Relaxed structures from a DFT study of interstitial H in amorphous InGaZnO4 of low density (5.53 g/cm³)

They can include metastable forms and reference structures, such as a clean host or a free molecule. Learned potentials proposed many of the starting structures, and made any amorphous part.

A periodic cell (24 Ga, 1 H, 24 In, 96 O and 24 Zn atoms, charge -1), relaxed in r2SCAN:
169
Lattice="13.1285 0 0 0 13.1285 0 0 0 13.1285" pbc="T T T"
Ga 11.507 0.297 0.091
O 2.718 2.344 0.131
Zn 6.196 3.575 0.097
O 1.62 11.821 0.095
O 7.723 0.127 0.158
O 1.296 7.633 0.195
Zn 1.466 0.746 0.423
Zn 13.093 10.714 0.36
O 11.191 11.563 0.406
In 5.657 9.901 0.532
Ga 6.049 0.395 0.782
In 10.018 6.597 0.827
O 6.13 7.967 0.817
Zn 9.78 10.109 0.793
O 2.799 5.353 0.854
O 3.535 9.656 0.951
O 5.21 11.888 1.018
O 12.848 1.01 1.14
O 0.471 4.206 1.053
O 5.845 5.188 1.128
O 7.882 10.551 1.11
Zn 9.395 2.875 1.183
O 10.691 8.559 1.167
O 10.594 4.506 1.319
Ga 2.073 8.695 1.514
In 3.223 11.634 1.573
Zn 3.938 1.958 1.815
Zn 1.113 6.038 1.771
Zn 12.963 2.629 2.028
Ga 4.216 5.14 2.045
O 0.557 9.781 2.043
O 2.645 0.446 2.095
Zn 12.142 8.459 2.317
O 5.744 1.18 2.415
O 8.777 6.491 2.439
In 6.714 6.837 2.533
O 3.908 3.538 2.888
O 12.837 6.699 2.85
O 2.347 7.586 2.938
O 9.424 2.763 3.066
In 7.665 10.651 3.186
O 4.754 6.395 3.302
Zn 10.791 4.173 3.376
O 7.13 8.708 3.539
O 12.545 3.362 3.647
O 2.957 11.061 3.601
O 5.854 11.526 3.834
Zn 1.872 0.163 3.854
Ga 6 0.27 3.971
Zn 1.112 10.381 3.987
O 11.123 8.135 4.212
O 9.427 10.824 4.2
Ga 3.607 7.498 4.253
O 7.799 0.282 4.359
In 9.376 6.852 4.389
Ga 8.807 1.853 4.474
O 1.881 1.905 4.579
O 7.292 6.203 4.628
Ga 12.796 7.331 4.576
Ga 4.397 10.729 4.709
O 0.746 12.119 4.846
In 3.724 3.021 4.901
O 4.614 8.909 4.945
O 4.646 0.981 4.989
Ga 0.639 3.187 4.972
O 10.459 5.194 4.976
O 0.74 8.791 4.991
Zn 10.275 9.506 5.322
Zn 9.256 12.329 5.339
O 10.148 0.935 5.403
O 2.038 4.336 5.411
Ga 7.126 4.654 5.54
In 6.681 8.434 5.537
O 7.909 2.945 5.654
O 5.32 4.272 5.732
O 13.083 6.236 6.023
O 3.14 6.865 5.975
O 8.806 8.162 6.006
Ga 1.702 5.79 6.431
O 4.327 11.557 6.351
O 12.677 3.195 6.453
O 6.881 10.328 6.597
Ga 4.145 0.38 6.68
Zn 0.387 9.378 6.747
Ga 0.987 12.401 6.662
In 11.467 4.973 6.826
O 11.54 9.774 6.756
In 11.385 1.645 6.853
H 8.7 0.625 7.141
O 3.874 2.463 7.09
O 2.351 0.369 7.188
O 7.892 4.962 7.209
O 9.431 11.636 7.187
O 6.301 7.553 7.397
O 12.473 13.064 7.357
Ga 5.153 3.753 7.494
O 1.407 10.817 7.472
Ga 8.269 3.056 7.604
O 10.182 3.281 7.654
In 4.353 7.053 7.719
Ga 5.726 11.386 7.686
Zn 11.317 11.554 7.651
O 10.587 6.651 7.843
In 8.362 6.886 7.814
Ga 8.326 10.289 7.783
O 5.412 0.102 8.012
O 8.66 1.111 7.973
Zn 2.261 2.115 7.992
O 6.543 2.944 8.323
O 1.714 5.807 8.295
O 4.534 5.143 8.521
In 11.158 8.618 8.502
O 0.189 8.588 8.598
Zn 2.906 10.345 8.615
O 3.074 8.326 8.726
O 9.004 8.85 8.741
O 12.066 4.806 9.015
O 7.273 11.174 9.044
O 1.017 2.676 9.138
Ga 1.515 7.458 9.138
O 4.755 10.665 9.151
Zn 8.191 12.899 9.295
Zn 5.785 1.558 9.388
O 11.565 10.638 9.387
In 10.808 2.871 9.737
Ga 10.773 5.941 9.75
O 8.856 6.101 9.764
In 0.848 4.597 9.9
Zn 0.262 10.162 9.925
Zn 6.025 9.505 10.04
O 8.739 2.779 10.175
O 4.299 2.536 10.326
O 1.95 10.881 10.275
In 4.426 4.684 10.548
O 11.1 7.648 10.485
O 6.784 0.419 10.586
In 13.082 1.519 10.562
Zn 5.38 12.121 10.559
O 6.851 8.011 10.717
O 0.888 6.867 10.781
In 8.92 8.043 10.931
O 9.31 12.597 10.957
O 10.571 4.576 11.166
In 8.405 4.609 11.276
O 2.453 4.678 11.325
In 10.986 11.238 11.277
O 1.739 0.829 11.396
O 4.289 6.669 11.386
O 6.296 4.725 11.498
Ga 2.239 12.164 11.47
O 3.973 12.835 11.627
O 12.271 12.934 11.564
O 0.199 3.421 11.69
O 6.117 10.632 11.727
In 8.498 1.405 11.782
Ga 3.722 1.576 11.786
O 12.709 9.636 11.845
O 9.375 9.919 11.865
Ga 12.788 7.767 11.955
Zn 2.599 6.67 12.213
In 7.944 11.488 12.183
In 6.178 6.729 12.302
O 8.512 6.523 12.462
In 11.893 4.402 12.828
O 8.071 3.195 12.94
Ga 1.836 3.919 12.929
O 11.899 6.491 12.908
O 10.308 1.644 13.01
O 5.225 1.855 13.047

A periodic cell (24 Ga, 1 H, 24 In, 96 O and 24 Zn atoms, charge -1), relaxed in HSE06:
169
Lattice="13.1285 0 0 0 13.1285 0 0 0 13.1285" pbc="T T T"
Ga 11.505 0.293 0.096
O 2.707 2.348 0.122
Zn 6.212 3.583 0.105
O 1.63 11.822 0.09
O 7.694 0.119 0.15
O 1.324 7.626 0.209
Zn 1.461 0.741 0.416
Zn 13.097 10.725 0.362
O 11.198 11.561 0.399
In 5.638 9.894 0.517
Ga 6.032 0.384 0.788
In 10.007 6.606 0.821
O 6.131 7.97 0.805
Zn 9.792 10.101 0.779
O 2.813 5.342 0.864
O 3.528 9.658 0.941
O 0.472 4.228 1.029
O 5.194 11.875 1.009
O 12.844 1.017 1.134
O 7.885 10.545 1.114
Zn 9.411 2.887 1.178
O 5.855 5.183 1.152
O 10.675 8.548 1.202
O 10.609 4.521 1.296
Ga 2.081 8.701 1.534
In 3.22 11.63 1.574
Zn 3.934 1.956 1.821
Zn 1.139 6.029 1.801
Zn 12.965 2.654 1.996
O 0.559 9.773 2.039
O 2.64 0.435 2.09
Ga 4.23 5.13 2.056
Zn 12.135 8.452 2.338
O 5.731 1.154 2.42
O 8.774 6.509 2.431
In 6.713 6.837 2.527
O 3.911 3.534 2.903
O 12.863 6.708 2.867
O 2.366 7.593 2.948
O 9.442 2.761 3.064
In 7.661 10.621 3.176
O 4.758 6.397 3.301
Zn 10.806 4.162 3.381
O 7.098 8.7 3.542
O 12.565 3.36 3.632
O 2.973 11.026 3.583
Zn 1.846 0.19 3.842
O 5.873 11.522 3.836
Ga 6.006 0.264 3.979
Zn 1.122 10.376 3.992
O 11.116 8.112 4.222
O 9.403 10.81 4.204
Ga 3.622 7.494 4.262
O 7.801 0.295 4.354
In 9.37 6.826 4.384
Ga 8.813 1.853 4.466
O 1.887 1.92 4.582
O 7.298 6.178 4.601
Ga 12.791 7.327 4.591
Ga 4.409 10.722 4.699
O 0.756 12.122 4.835
In 3.728 3.02 4.912
O 4.667 0.994 5.001
Ga 0.646 3.2 4.964
O 10.473 5.194 4.976
O 0.713 8.797 5.002
O 4.618 8.906 4.956
Zn 10.264 9.484 5.321
Zn 9.244 12.328 5.327
O 10.142 0.938 5.411
O 2.043 4.336 5.42
Ga 7.12 4.651 5.532
In 6.683 8.431 5.54
O 7.913 2.948 5.635
O 5.32 4.264 5.737
O 13.086 6.223 6.024
O 3.144 6.858 5.981
O 8.793 8.133 5.984
O 4.343 11.568 6.33
O 12.669 3.197 6.432
Ga 1.703 5.788 6.436
O 6.868 10.31 6.613
Ga 4.148 0.38 6.676
Ga 0.987 12.398 6.652
In 11.401 1.646 6.828
In 11.464 4.971 6.829
Zn 0.369 9.386 6.761
O 11.519 9.764 6.773
O 3.874 2.472 7.098
O 2.351 0.37 7.163
H 8.76 0.616 7.165
O 7.912 4.956 7.183
O 9.423 11.638 7.181
O 12.463 13.06 7.329
O 6.296 7.519 7.372
O 1.42 10.817 7.448
Ga 5.151 3.76 7.498
Ga 8.272 3.048 7.568
O 10.191 3.253 7.655
In 4.353 7.051 7.716
Ga 5.712 11.384 7.685
Zn 11.307 11.549 7.664
O 10.578 6.643 7.829
In 8.362 6.874 7.803
Ga 8.319 10.298 7.781
O 5.396 0.097 8.02
O 8.634 1.111 7.977
Zn 2.254 2.099 7.987
O 6.553 2.96 8.311
O 1.699 5.807 8.299
O 4.536 5.15 8.528
In 11.144 8.612 8.504
O 0.18 8.586 8.612
Zn 2.893 10.333 8.634
O 3.07 8.308 8.72
O 8.989 8.846 8.71
O 12.063 4.817 9.013
O 7.266 11.172 9.043
O 1.027 2.675 9.148
Ga 1.508 7.455 9.14
O 4.75 10.668 9.148
Zn 8.164 12.909 9.31
Zn 5.787 1.577 9.379
O 11.552 10.638 9.406
In 10.8 2.876 9.741
Ga 10.755 5.944 9.736
O 8.837 6.082 9.748
In 0.847 4.59 9.89
Zn 6.069 9.546 10.041
Zn 0.241 10.133 9.964
O 8.754 2.766 10.212
O 1.923 10.901 10.269
O 4.315 2.558 10.351
O 11.043 7.654 10.444
O 6.767 0.437 10.587
In 13.067 1.538 10.568
In 4.441 4.696 10.552
Zn 5.371 12.133 10.559
O 6.875 8.04 10.732
O 0.912 6.881 10.794
In 8.933 8.041 10.916
O 9.282 12.594 10.971
O 10.569 4.586 11.158
In 8.408 4.604 11.272
O 2.46 4.685 11.318
In 10.962 11.264 11.271
O 1.709 0.832 11.399
O 4.318 6.663 11.396
O 6.307 4.74 11.508
Ga 2.225 12.179 11.461
O 3.953 12.858 11.608
O 12.244 12.945 11.559
O 0.196 3.451 11.684
O 6.118 10.651 11.737
In 8.493 1.399 11.802
Ga 3.73 1.59 11.796
O 12.731 9.616 11.867
O 9.376 9.928 11.863
Ga 12.894 7.772 12.036
Zn 2.631 6.648 12.224
In 7.942 11.481 12.207
In 6.205 6.745 12.288
O 8.526 6.526 12.448
In 11.902 4.454 12.805
O 8.076 3.196 12.939
Ga 1.838 3.924 12.916
O 11.889 6.524 12.891
O 10.28 1.607 13.036
O 5.212 1.859 13.076

A periodic cell (24 Ga, 24 In, 96 O and 24 Zn atoms), relaxed in r2SCAN:
168
Lattice="13.1285 0 0 0 13.1285 0 0 0 13.1285" pbc="T T T"
Zn 6.194 3.561 0.123
O 1.707 11.761 0.107
O 7.767 0.114 0.176
O 2.843 2.303 0.22
O 1.321 7.642 0.291
Zn 0.003 10.672 0.347
O 11.274 11.638 0.251
Zn 1.544 0.677 0.471
In 5.719 9.904 0.558
O 0.449 4.083 0.727
Ga 6.105 0.373 0.845
In 10.063 6.615 0.757
O 6.091 7.947 0.832
Zn 9.741 10.057 0.751
O 12.887 1.045 1
O 2.8 5.352 1.006
O 10.827 8.597 0.997
O 3.586 9.635 1.047
O 7.898 10.549 1.13
O 5.257 11.871 1.086
Zn 9.396 2.906 1.153
O 5.823 5.175 1.157
O 10.612 4.527 1.271
Zn 0.989 6.083 1.639
Ga 2.103 8.693 1.6
In 3.275 11.594 1.67
Zn 3.935 1.91 1.944
Zn 12.992 2.608 1.971
O 2.649 0.391 2.147
O 0.564 9.796 2.077
Ga 4.251 5.146 2.168
Zn 12.119 8.483 2.336
O 8.833 6.704 2.377
O 5.717 1.156 2.471
In 6.744 6.865 2.55
O 12.797 6.69 2.827
O 9.449 2.781 3.023
O 3.897 3.538 2.975
O 2.32 7.592 3.03
In 7.628 10.689 3.213
Zn 10.838 4.17 3.329
O 4.783 6.433 3.364
O 12.701 3.549 3.502
O 7.001 8.753 3.551
O 2.903 11.102 3.706
Zn 1.886 0.082 3.944
O 5.792 11.503 3.925
Ga 5.955 0.244 4.041
Zn 1.042 10.38 4.028
O 11.157 8.164 4.214
O 7.763 0.258 4.335
Ga 3.591 7.498 4.309
O 9.348 10.837 4.272
Ga 8.848 1.789 4.395
O 1.854 1.915 4.431
In 9.405 6.858 4.36
O 7.372 6.102 4.54
Ga 12.83 7.314 4.562
Ga 4.334 10.729 4.82
O 10.489 5.198 4.922
O 0.648 12.104 4.909
In 3.741 2.948 4.96
Ga 0.524 3.045 4.968
O 0.761 8.762 5.039
O 10.255 0.839 5.146
O 4.581 0.916 5.056
O 4.527 8.903 5.096
Zn 10.251 9.528 5.326
Zn 9.167 12.364 5.446
Ga 7.198 4.585 5.504
O 8.041 2.905 5.629
In 6.658 8.488 5.557
O 5.382 4.191 5.719
O 1.933 3.949 5.946
O 13.113 6.124 5.955
O 3.129 6.665 5.957
O 8.782 8.138 5.976
O 12.447 3.018 6.34
Ga 1.679 5.674 6.503
O 4.238 11.558 6.465
O 11.543 9.801 6.739
O 6.835 10.322 6.671
Ga 0.868 12.446 6.717
Ga 4.044 0.408 6.801
In 11.448 4.952 6.773
Zn 0.379 9.402 6.764
In 11.032 1.532 6.892
O 2.199 0.509 7.073
O 3.924 2.427 7.148
O 7.897 4.908 7.194
O 9.427 11.577 7.216
O 6.278 7.491 7.345
O 12.403 0.009 7.526
Zn 2.008 2.424 7.474
Ga 5.239 3.709 7.495
Ga 8.35 2.951 7.588
O 1.322 10.873 7.563
In 8.329 6.86 7.748
In 4.341 6.986 7.688
Ga 5.693 11.4 7.735
Zn 11.294 11.572 7.661
O 10.237 3.44 7.771
O 10.574 6.696 7.812
O 9.097 1.184 7.898
Ga 8.261 10.339 7.88
O 5.259 0.075 8.165
O 6.619 2.844 8.293
O 1.696 5.759 8.366
O 4.556 5.083 8.523
In 11.112 8.68 8.473
O 0.166 8.567 8.593
Zn 2.905 10.336 8.571
O 3.06 8.285 8.685
O 8.94 8.865 8.771
O 0.945 2.622 8.982
O 12.057 4.928 9.011
O 7.255 11.395 9.038
Ga 1.49 7.444 9.141
Zn 8.36 13.065 9.138
O 4.746 10.583 9.163
Zn 5.766 1.569 9.423
O 11.584 10.633 9.373
Ga 10.707 6.079 9.694
O 8.784 6.178 9.731
In 10.814 3.22 9.805
In 0.773 4.515 9.881
Zn 0.303 10.195 9.876
Zn 5.745 9.348 10.148
O 8.842 2.831 10.24
O 2.003 10.882 10.276
In 0.311 1.256 10.351
O 4.324 2.527 10.401
O 6.917 0.504 10.545
In 4.327 4.632 10.545
O 11.071 7.729 10.488
Zn 5.573 12.127 10.46
O 6.681 7.917 10.749
O 0.873 6.902 10.809
In 8.762 8.076 10.911
O 9.354 12.605 10.934
O 12.517 3.052 11.095
O 10.478 4.833 11.179
In 10.985 11.217 11.243
In 8.329 4.678 11.278
O 12.227 13.058 11.309
O 2.262 4.478 11.355
O 4.149 6.553 11.429
O 1.923 0.761 11.494
O 6.222 4.712 11.509
Ga 2.448 12.058 11.532
O 4.156 12.773 11.609
O 6.147 10.59 11.722
In 8.501 1.417 11.784
Ga 3.854 1.505 11.849
Ga 12.602 7.791 11.827
O 12.728 9.654 11.801
O 9.337 9.909 11.841
In 7.955 11.521 12.121
Zn 2.464 6.801 12.159
In 6.061 6.665 12.371
O 8.465 6.565 12.463
In 11.834 4.325 12.721
O 10.342 1.725 12.936
O 8.067 3.233 12.928
O 11.976 6.442 12.887
Ga 11.553 0.376 13.047
O 5.335 1.81 13.053
Ga 2.125 3.952 13.121
